Relaxed surfaces of MnGe (P63/mmc)

Miller indices refer to the conventional cell with roughly a = 3.6 Å, c = 5.8 Å. A slab's termination, or an adsorbate's site, needn't be the most stable one. Unless it was free, the lattice is the bulk crystal's, which may come from another functional.

A (10-10) slab with C added as an adsorbate (CGe12Mn12, net moment 36 μB), relaxed in RPBE with the first 14 atoms held:
25
Lattice="3.6155 5.8448 0 -3.6155 5.8448 0 0 0 22.6295" pbc="T T F"
Ge 0 4.384 6.008
Ge 0 10.228 6.008
Mn -1.808 2.975 6.991
Mn 1.808 2.975 6.991
Mn -1.808 5.793 6.991
Mn 1.808 5.793 6.991
Ge 0 1.461 7.914
Ge 0 7.306 7.914
Ge -1.808 4.384 9.083
Ge 1.808 4.384 9.083
Mn 0 0 10.065
Mn 0 2.922 10.065
Mn 0 5.845 10.065
Mn 0 8.767 10.065
Ge -1.808 7.306 11.05
Ge 1.808 7.306 11.092
Ge 0 4.384 12.212
Ge 0 10.228 12.212
Mn 1.808 2.929 13.109
Mn -1.808 5.838 13.109
Mn 1.808 5.866 13.19
Mn 1.808 8.746 13.19
C -1.808 7.306 14.422
Ge -0.095 1.461 14.501
Ge 0.095 7.306 14.501

A (10-10) slab with C added as an adsorbate (CGe12Mn12, net moment 34.5 μB), relaxed in RPBE with the first 14 atoms held:
25
Lattice="3.6155 5.8448 0 -3.6155 5.8448 0 0 0 22.6295" pbc="T T F"
Ge 0 4.384 6.008
Ge 0 10.228 6.008
Mn -1.808 2.975 6.991
Mn 1.808 2.975 6.991
Mn -1.808 5.793 6.991
Mn 1.808 5.793 6.991
Ge 0 1.461 7.914
Ge 0 7.306 7.914
Ge -1.808 4.384 9.083
Ge 1.808 4.384 9.083
Mn 0 0 10.065
Mn 0 2.922 10.065
Mn 0 5.845 10.065
Mn 0 8.767 10.065
Ge -1.803 7.293 11.101
Ge 1.803 7.294 11.101
Ge 0.001 4.412 12.18
Ge 0 10.218 12.229
Mn -1.776 2.894 13.173
Mn 1.776 2.894 13.173
Mn -1.829 5.917 13.219
Mn 1.83 5.917 13.219
C 0 5.695 13.794
Ge 0 1.501 14.228
Ge 0 7.536 14.536

A (10-10) slab with O added as an adsorbate (Ge12Mn12O, net moment 34 μB), relaxed in RPBE with the first 14 atoms held:
25
Lattice="3.6155 5.8448 0 -3.6155 5.8448 0 0 0 22.6295" pbc="T T F"
Ge 0 4.384 6.008
Ge 0 10.228 6.008
Mn -1.808 2.975 6.991
Mn 1.808 2.975 6.991
Mn -1.808 5.793 6.991
Mn 1.808 5.793 6.991
Ge 0 1.461 7.914
Ge 0 7.306 7.914
Ge -1.808 4.384 9.083
Ge 1.808 4.384 9.083
Mn 0 0 10.065
Mn 0 2.922 10.065
Mn 0 5.845 10.065
Mn 0 8.767 10.065
Ge -1.808 7.238 11.152
Ge 1.808 7.374 11.152
Ge -0.014 4.384 12.169
Ge 0.014 10.228 12.169
Mn 1.808 5.864 13.113
Mn -1.808 8.748 13.113
Mn -1.808 3.041 13.483
Mn -1.808 5.725 13.484
Ge 0 1.461 14.012
Ge 0 7.306 14.012
O -1.808 4.384 14.693
